Relaxed structures: amorphous As31In17Te29Se23

A learned potential made each cell by melting and quenching, and DFT then relaxed it at 0 K.

A cell of the glass, with its volume free (31 As, 17 In, 23 Se and 29 Te atoms), relaxed in r2SCAN+rVV10:
100
Lattice="14.5092 0 0 0 14.5092 0 0 0 14.5092" pbc="T T T"
Se 14.336 6.52 0.42
As 4.377 9.67 0.394
Te 5.665 12.225 0.526
Se 2.092 3.165 0.569
As 5.826 2.462 0.844
In 9.58 8.59 0.838
As 14.376 12.471 0.762
Se 1.516 14.209 0.853
As 7.793 3.909 1
Se 11.72 10.224 1.033
Se 12.531 2.766 1.15
As 10.451 1.601 1.185
As 1.048 10.343 1.466
Se 10.254 6.162 1.638
As 5.442 6.179 2.045
In 1.483 5.14 2.134
As 4.521 3.86 2.392
In 10.771 12.319 2.441
In 12.695 6.49 2.542
Te 7.736 9.859 2.465
Te 3.198 7.307 2.718
Se 8.682 13.762 2.855
Se 2.638 11.071 3.034
Te 13.429 13.196 3.129
In 13.564 1.723 3.297
Te 8.441 2.85 3.336
In 2.458 13.72 3.441
Se 5.069 14.213 3.388
Te 13.375 9.067 3.473
Se 1.56 1.757 3.966
In 9.03 5.533 3.979
Te 14.081 4.751 4.202
Se 6.524 6.459 4.249
As 9.216 8.914 4.413
As 5.591 3.504 4.6
As 5.579 9.102 4.95
Se 11.614 1.775 5.069
As 4.65 1.225 5.15
Te 10.595 11.008 5.195
In 8.536 13.072 5.345
Se 3.399 4.552 5.376
Te 0.523 8.234 5.583
As 0.6 10.948 5.867
Te 5.893 11.769 5.851
Te 10.882 5.965 6.045
As 7.598 8.618 6.27
Te 1.644 13.775 6.368
Te 12.162 14.226 6.512
In 2.344 2.274 6.593
Te 4.052 8.515 7.016
In 4.776 5.825 7.242
As 12.603 8.839 7.234
Te 5.886 0.372 7.287
Se 9.123 1.878 7.435
In 11.29 3.437 7.484
As 2.44 11.482 7.45
Se 7.225 4.866 7.602
As 7.567 10.706 7.623
As 9.734 14.077 7.563
As 13.389 11.184 7.687
Te 14.309 3.432 7.812
In 9.038 6.766 8.279
Te 4.477 2.425 8.605
Te 13.973 7.312 8.817
Te 10.547 9.164 9.155
Se 3.393 5.269 9.338
As 5.984 10.068 9.429
Te 0.744 10.978 9.555
Te 0.714 13.969 9.937
In 7.715 3.744 9.985
Te 10.381 4.801 10.02
As 0.139 2.186 10.084
Se 6.957 7.904 10.096
Te 7.818 1.02 10.424
Se 7.291 11.755 10.548
As 12.186 7.65 10.765
Te 11.542 12.314 10.751
Te 12.273 1.777 11.137
In 4.878 6.508 11.105
Te 3.813 0.071 11.465
As 1.747 3.42 11.505
As 0.872 5.724 11.504
As 13.284 13.935 11.882
Se 13.613 9.039 12.068
Se 6.714 4.828 12.276
As 6.141 0.953 12.416
Se 9.447 8.782 12.756
In 11.526 10.409 12.843
As 8.857 13.344 12.915
Te 2.833 6.703 13.005
In 7.515 10.861 13.026
As 5.086 3.162 13.065
As 13.667 5.006 13.201
Se 5.89 8.728 13.426
Te 2.261 10.489 13.423
As 0.334 2.789 13.505
In 3.332 13.075 13.731
Se 9.387 2.889 13.974
Te 11.065 13.897 14.241
As 7.295 14.438 14.39

A cell of the glass, with its volume free (31 As, 17 In, 23 Se and 29 Te atoms), relaxed in r2SCAN+rVV10:
100
Lattice="14.542 0 0 0 14.542 0 0 0 14.542" pbc="T T T"
As 12.508 13.512 0.064
Se 1.895 3.615 0.177
Te 12.933 7.97 0.205
Se 4.647 14.527 0.252
Se 8.044 5.826 0.463
Se 0.932 0.398 0.721
As 13.746 11.487 0.831
As 7.152 10.48 0.959
As 7.332 2.257 1.137
Te 10.395 10.405 1.108
Se 4.798 10.83 1.173
As 6.822 14.381 1.243
As 10.624 3.611 1.28
In 3.327 1.836 1.472
As 1.24 12.688 1.58
Se 1.334 8.987 1.731
As 2.374 5.097 1.989
In 3.997 8.542 2.11
Te 13.124 3.42 2.325
Te 4.815 4.151 2.428
Te 7.354 8.332 2.61
Se 10.714 14.237 2.679
As 9.111 2.473 2.876
In 11.995 11.381 3.28
Te 10.484 6.249 3.448
As 5.863 13.948 3.493
In 12.918 0.855 3.578
Te 14.438 13.058 3.868
Se 2.335 1.506 3.984
As 0.899 9.449 4.023
Te 1.327 3.844 4.149
Te 8.312 4.71 4.148
Te 12.91 8.848 4.243
Se 7.735 12.585 4.209
As 12.42 4.824 4.515
Te 3.909 7.206 4.618
As 9.6 14 4.826
As 1.333 7.211 5.005
Te 6.558 9.351 5.058
Te 6.387 1.413 5.162
Se 10.781 12.023 5.597
As 10.993 3.093 5.724
Se 12.621 1.393 6.083
In 3.748 1.926 6.572
In 8.757 10.165 6.598
Se 10.21 7.999 7.035
Se 1.865 0.16 7.225
Se 1.329 8.074 7.265
Te 0.287 11.547 7.271
In 6.581 13.981 7.28
As 12.6 10.131 7.478
Se 4.64 12.201 7.455
Te 3.154 4.494 7.558
Se 6.579 4.726 7.574
As 13.482 7.788 7.638
Te 0.366 4.192 7.902
Te 11.427 4.492 7.992
In 8.834 5.986 7.993
Te 8.61 12.361 8.514
Se 5.278 1.249 8.772
Se 6.8 8.869 8.836
As 4.56 7.954 8.874
In 0.465 1.606 8.953
In 3.428 13.897 9.318
Se 12.783 0.393 9.472
In 6.058 11.278 9.537
Te 8.607 1.537 9.652
Te 1.273 11.671 9.8
In 11.24 2.368 9.986
In 6.778 3.766 10.021
As 12.279 10.316 9.967
As 13.656 8.276 10.125
Se 3.558 9.825 10.058
As 10.159 8.941 10.151
Te 2.178 6.023 10.615
As 11.625 6.966 10.679
Te 8.202 6.167 10.812
Se 2.212 1.232 11
As 4.664 6.695 11.044
Te 5.379 13.004 11.651
As 1.545 8.211 11.946
In 7.796 14.53 11.989
Te 13.192 13.004 12.09
Se 9.716 12.686 12.17
Te 5.24 3.089 12.263
Te 11.96 3.469 12.542
As 9.949 9.522 12.616
As 4.024 8.486 12.672
In 1.204 14.161 12.74
In 9.456 4.958 13.022
Te 7.344 9.304 13.048
As 11.007 7.324 13.076
As 14.382 10.735 13.093
Te 2.362 11.592 13.108
Te 0.324 6.436 13.449
As 8.469 2.173 13.494
As 10.822 1.706 14.229
In 5.753 4.915 14.322
Se 3.96 6.876 14.507
As 10.089 12.822 14.526

A cell of the glass, with its volume free (31 As, 17 In, 23 Se and 29 Te atoms), relaxed in r2SCAN+rVV10:
100
Lattice="14.6143 0 0 0 14.6143 0 0 0 14.6143" pbc="T T T"
Se 12.798 7.313 0.135
As 11.624 9.437 0.052
As 4.65 6.496 0.221
Se 11.767 2.951 0.818
Se 4.019 10.186 0.918
As 2.536 5.469 1.04
Se 6.489 5.173 1.118
As 12.838 0.862 1.218
In 8.931 0.964 1.188
As 6.733 13.887 1.224
In 1.48 10.707 1.489
In 7.978 7.283 1.862
Se 10.986 13.928 1.855
As 3.97 8.114 2.085
Se 1.427 13.315 2.127
Se 11.482 10.005 2.316
Te 5.412 1.233 2.389
Se 10.128 6.358 3.011
Se 0.814 8.758 3.116
In 12.832 7.951 3.248
In 11.302 3.902 3.328
Te 3.053 4.241 3.276
Te 13.898 5.294 3.336
In 3.591 14.107 3.491
Se 9.113 2.214 3.568
In 5.613 5.201 3.721
Te 6.057 8.126 3.739
Se 7.357 12.233 3.768
Te 13.528 1.583 4.21
In 10.957 0.468 4.273
Te 4.938 11.687 4.391
In 0.071 13.646 4.448
Te 13.31 11.418 5.329
Te 1.116 10.011 5.54
Te 7.34 4.417 5.737
In 10.163 6.52 5.704
Se 2.284 14.223 5.779
Se 12.323 8.026 5.885
Se 11.199 4.111 6.121
In 8.258 13.08 6.09
Se 10.814 13.33 6.132
In 13.501 5.516 6.181
Se 1.094 3.472 6.302
Te 3.534 6.79 6.563
As 5.026 12.679 6.924
Se 7.891 0.871 7.145
Te 8.093 7.519 7.228
Se 4.41 2.172 7.305
In 5.306 4.778 7.598
Se 6.982 11.481 7.668
Se 13.988 0.131 7.774
In 1.732 1.403 7.902
As 2.085 5.023 7.863
Te 1.395 11.853 7.93
As 3.81 10.899 8.116
Te 9.748 9.61 8.236
As 5.922 0.68 8.486
As 0.039 6.191 8.554
Te 11.791 12.127 9.266
Se 8.372 3.204 9.375
Te 10.895 5.599 9.358
As 14.019 3.986 9.534
As 5.02 7.976 9.636
Se 11.229 1.372 9.68
In 9.085 13.79 9.701
As 13.105 14.434 9.926
As 2.599 8.554 10.053
Te 5.203 5.44 10.326
As 4.478 11.93 10.279
Te 3.27 14.3 10.274
As 6.416 2.245 10.435
Te 1.838 3.047 10.366
Te 0.503 11.247 10.545
As 8.559 5.233 10.604
Se 13.042 8.321 10.764
As 9.539 9.251 10.808
As 7.539 10.647 11.348
As 11.653 6.611 11.637
As 2.867 10.527 11.558
As 11.379 10.838 11.572
As 7.844 0.83 11.982
As 0.273 1.414 12.04
Te 5.833 8.754 12.012
In 11.567 2.451 12.059
Te 13.531 4.636 12.068
Te 2.157 7.005 12.153
As 1.721 14.027 12.38
In 14.495 8.405 12.994
Te 9.538 4.211 13.062
Te 4.291 2.538 13.172
Te 6.017 13.986 13.215
Te 12.413 0.058 13.262
Te 9.966 12.372 13.321
As 2.181 4.032 13.672
As 7.909 10.799 13.77
As 7.767 2.468 13.863
Te 14.35 11.046 13.925
Te 9.031 8.339 14.1
As 2.988 0.554 14.238
As 0.94 2.053 14.416

A cell of the glass, with its volume free (31 As, 17 In, 23 Se and 29 Te atoms), relaxed in r2SCAN+rVV10:
100
Lattice="14.5414 0 0 0 14.5414 0 0 0 14.5414" pbc="T T T"
As 6.547 6.269 0.06
In 6.796 10.269 0.362
As 13.95 4.447 0.503
In 9.407 2.387 0.751
Te 10.123 5.089 0.836
As 4.511 7.644 0.773
Te 7.216 13.166 0.812
In 4.363 13.658 0.786
In 12.433 13.886 0.846
Se 3.597 1.504 1.382
As 5.87 4.347 1.551
In 10.399 10.783 1.614
As 3.665 5.542 1.844
As 8.301 6.69 1.807
Se 11.562 1.495 2.067
Te 2.916 11.555 2.071
Te 13.938 9.895 2.259
As 5.902 8.833 2.418
Te 7.605 1.46 2.79
Te 1.293 7.897 2.84
Te 14.236 5.622 2.913
Se 12.1 12.502 3.089
Te 10.925 8.383 3.26
Te 8.322 11.898 3.303
Se 0.442 0.787 3.515
As 6.914 5.428 3.503
In 9.993 14.297 3.457
As 4.927 10.758 3.632
In 2.142 13.498 4.132
As 2.111 3.803 4.151
Te 8.529 3.553 4.398
Te 3.496 6.051 4.403
As 12.787 9.722 4.648
Te 8.553 8.487 4.828
Te 4.25 2.412 5.044
In 13.369 13.994 5.092
Se 13.054 3.627 5.29
As 3.617 9.52 5.344
Se 0.407 11.873 5.453
As 13.944 7.727 5.649
Te 4.34 13.623 5.81
Se 10.89 14.502 5.935
As 0.712 3.906 6.251
Se 5.591 8.672 6.46
As 7.334 11.821 6.571
As 1.539 1.568 6.688
Te 7.578 1.203 6.912
Te 11.755 7.163 7.021
Te 9.245 10.04 6.996
As 3.598 11.385 7.026
In 12.048 2.103 7.117
Te 8.714 5.117 7.434
Se 14.104 0.522 7.676
In 5.146 2.677 7.817
Te 0.53 8.93 7.824
Se 4.937 5.442 7.955
As 5.739 10.608 8.026
In 0.393 11.938 8.104
As 7.996 13.493 8.323
As 2.611 6.004 8.415
As 2.634 2.221 8.829
In 12.38 9.211 8.836
Te 12.178 12.08 8.811
In 8.658 2.901 9.14
Te 13.898 4.629 9.217
Se 5.754 13.493 9.234
Se 10.863 1.466 9.376
As 9.748 6.516 9.429
Te 2.497 13.16 9.467
As 1.855 4.233 9.998
Se 7.615 7.516 10.061
As 3.152 7.711 10.211
Se 6.334 2.815 10.407
In 5.961 5.415 10.417
As 1.473 0.783 10.513
Se 8.95 11.511 10.539
In 12.17 3.218 10.933
As 0.779 7.74 11.096
Te 0.694 10.381 11.149
Se 11.695 8.579 11.283
Te 9.795 4.766 11.431
In 6.692 12.506 11.47
As 11.835 12.382 11.587
In 8.322 9.405 11.844
Se 4.106 6.344 11.945
As 13.971 13.725 11.938
As 3.188 1.176 12.359
Se 5.731 10.22 12.472
As 12.897 10.291 12.481
Se 3.811 13.409 12.757
Te 6.82 0.428 12.938
Se 9.251 1.269 12.928
Te 13.101 1.486 12.968
Te 1.025 7.648 13.709
Te 1.692 4.131 13.816
Se 13.31 6.458 13.874
Se 10.615 12.477 14.12
Se 9.05 8.986 14.307
Te 0.249 12.864 14.287
As 1.695 1.524 14.366

A cell of the glass, with its volume free (31 As, 17 In, 23 Se and 29 Te atoms), relaxed in r2SCAN+rVV10:
100
Lattice="14.4614 0 0 0 14.4614 0 0 0 14.4614" pbc="T T T"
As 5.908 1.038 0.749
Se 1.58 3.127 0.828
As 5.867 11.915 0.848
Se 13.197 9.233 0.91
Te 12.835 5.116 1.092
In 8.189 5.761 1.246
Te 11.165 12.212 1.179
As 9.178 13.954 1.443
As 0.834 0.925 1.746
Te 2.624 6.991 1.672
As 2.421 10.669 1.728
As 6.305 9.681 1.764
Se 12.913 1.428 2.015
Se 9.276 3.361 2.042
In 14.25 7.227 2.245
Se 9.921 7.535 2.265
As 8.594 10.422 2.343
As 4.07 12.32 2.489
As 7.449 12.638 2.645
In 3.571 4.223 2.68
Te 0.603 12.148 2.941
Te 4.969 1.636 3.138
As 12.339 13.835 3.131
In 10.983 5.169 3.27
Te 6.172 5.616 3.256
In 7.388 3.139 3.837
Se 10.174 0.022 3.922
As 1.686 1.038 4.191
As 5.963 8.944 4.35
Te 1.251 3.692 4.424
As 8.322 9.6 4.691
As 4.676 11.103 4.665
Se 13.973 7.589 4.782
Te 2.809 9.199 4.754
Se 11.626 10.529 4.772
In 14.396 10.21 4.979
Te 12.076 3.457 5.23
Te 14.196 0.04 5.678
Te 9.603 6.478 5.848
In 10.172 12.454 5.846
Se 7.758 11.537 5.989
Se 8.142 2.323 6.113
Se 4.646 4.487 6.05
Se 3.825 0.793 6.565
In 11.17 8.683 6.634
As 2.517 3.802 6.796
Se 6.114 7.982 6.806
As 2.433 12.383 6.882
As 10.74 4.538 7.196
In 5.856 2.394 7.302
Te 1.7 6.286 7.341
Se 10.794 14.408 7.402
In 3.776 9.031 7.453
Te 0.378 10.908 7.68
As 0.453 1.051 8.08
As 12.921 5.338 8.222
Se 4.23 11.495 8.219
Se 12.914 7.757 8.425
Te 6.96 14.082 8.433
As 2.582 14.321 8.421
In 7.779 8.94 8.639
Se 10.093 10.248 8.567
As 11.912 2.417 9.142
As 13.629 13.731 9.284
As 9.432 2.278 9.402
As 4.756 5.799 9.377
As 9.476 14.233 9.391
Te 8.97 6.601 9.767
Te 5.406 3.316 9.922
As 2.28 5.883 9.893
Te 2.521 8.595 10.02
As 12.186 4.493 10.49
In 11.118 8.429 10.466
Te 1.933 2.854 10.668
As 12.257 0.647 10.801
As 0.784 12.543 10.777
Te 5.555 14.079 10.837
Te 6.458 10.059 10.89
Te 13.348 10.806 11.239
Se 5.379 6.312 11.673
Se 9.435 2.664 11.758
As 14.283 4.069 11.822
Se 12.853 7.092 12.039
As 4.412 8.524 11.978
In 7.289 1.358 12.18
In 8.135 7.906 12.256
Se 10.137 9.547 12.8
Te 13.282 1.88 12.891
In 0.068 9.031 13.114
Te 11.244 13.436 13.069
In 3.083 2.317 13.215
Te 8.457 13.276 13.208
Te 0.715 13.674 13.203
Se 9.289 5.69 13.366
Te 2.059 6.88 13.408
Te 2.261 11.184 13.614
Te 5.798 3.309 13.831
Se 4.027 0.016 14.074
In 11.255 7.436 14.254
Te 6.185 7.827 14.452

A cell of the glass, with its volume free (31 As, 17 In, 23 Se and 29 Te atoms), relaxed in r2SCAN+rVV10:
100
Lattice="14.4563 0 0 0 14.4563 0 0 0 14.4563" pbc="T T T"
In 6.698 1.743 0.107
In 0.213 4.105 0.056
In 5.163 9.302 0.176
Se 10.06 6.062 0.264
Te 12.459 13.184 0.336
Se 3.235 7.248 0.421
Se 0.856 10.356 0.41
Se 13.677 6.356 0.871
In 2.769 12.309 0.923
As 9.578 11.073 1.379
Te 4.553 0.407 1.494
Se 8.837 2.208 1.584
In 14.451 0.314 1.822
Se 1.532 2.636 1.784
As 10.314 13.421 1.829
Se 6.587 7.41 1.886
As 4.675 5.969 1.951
In 2.304 8.996 2.232
In 13.739 11.266 2.32
Te 11.418 9.564 2.448
Se 4.416 10.571 2.359
Te 12.026 3.602 3.164
As 7.879 10.734 3.23
Se 1.366 12.937 3.165
As 8.17 4.268 3.298
Te 7.277 13.294 3.32
Te 11.023 6.325 3.423
As 11.704 12.975 3.788
Se 3.53 6.608 3.948
Te 12.906 0.838 4.244
Te 6.096 2.932 4.311
As 14.406 6.808 4.433
Te 0.603 9.366 4.451
As 10.111 3.914 4.926
Te 0.983 3.243 5.092
Te 7.761 6.538 5.072
As 9.487 10.393 5.112
As 5.522 13.564 5.309
Te 2.888 1.264 5.577
As 10.023 12.773 5.594
As 12.306 6.962 5.69
As 5.991 9.366 5.696
In 5.161 5.628 5.813
Te 4.243 11.376 5.853
Se 10.004 1.657 6.106
As 1.461 6.456 6.401
As 12.446 4.623 6.508
In 7.38 1.825 6.562
As 7.824 10.45 7.034
Te 11.935 11.795 7.111
Te 0.852 13.469 7.143
Se 6.895 13.803 7.252
As 0.408 4.444 7.355
Te 4.915 7.988 7.63
As 4.255 1.981 7.741
In 8.669 5.853 7.653
As 1.992 9.878 7.949
Te 3.826 4.482 8.021
Te 0.386 7.844 8.295
Se 11.141 5.093 8.544
As 3.123 13.47 8.504
Se 7.624 3.547 8.56
Te 8.858 8.6 8.632
In 10.13 2.481 8.776
As 0.303 11.501 8.838
Te 12.999 1.83 9.26
As 2.725 1.227 9.544
Se 9.161 0.05 9.699
Te 5.555 10.892 9.665
In 11.167 12.528 9.682
Se 12.443 9.748 10.054
As 3.044 10.09 10.214
As 2.003 12.339 10.431
In 6.73 8.379 10.685
Te 13.116 14.159 10.999
As 5.909 4.723 11.056
Te 4.378 6.859 11.096
Te 4.73 1.062 11.232
Se 8.033 5.872 11.217
In 13.367 3.66 11.434
Se 12.16 5.99 11.425
As 10.679 8.991 11.592
Te 9.493 11.33 11.607
In 5.457 12.846 11.767
Se 9.214 2.778 11.857
As 14.012 10.262 11.874
As 9.792 0.459 12.003
Te 1.11 8.099 11.955
Te 1.568 4.212 12.082
As 13.382 7.183 13.12
Se 7.385 9.028 13.23
Se 3.921 11.27 13.185
Te 7.659 13.793 13.383
As 12.277 9.375 13.489
Te 5.584 4.261 13.713
Se 12.632 2.525 13.771
Se 1.383 14.283 13.888
In 7.623 6.44 13.991
In 10.232 3.563 14.208
As 2.876 1.651 14.333
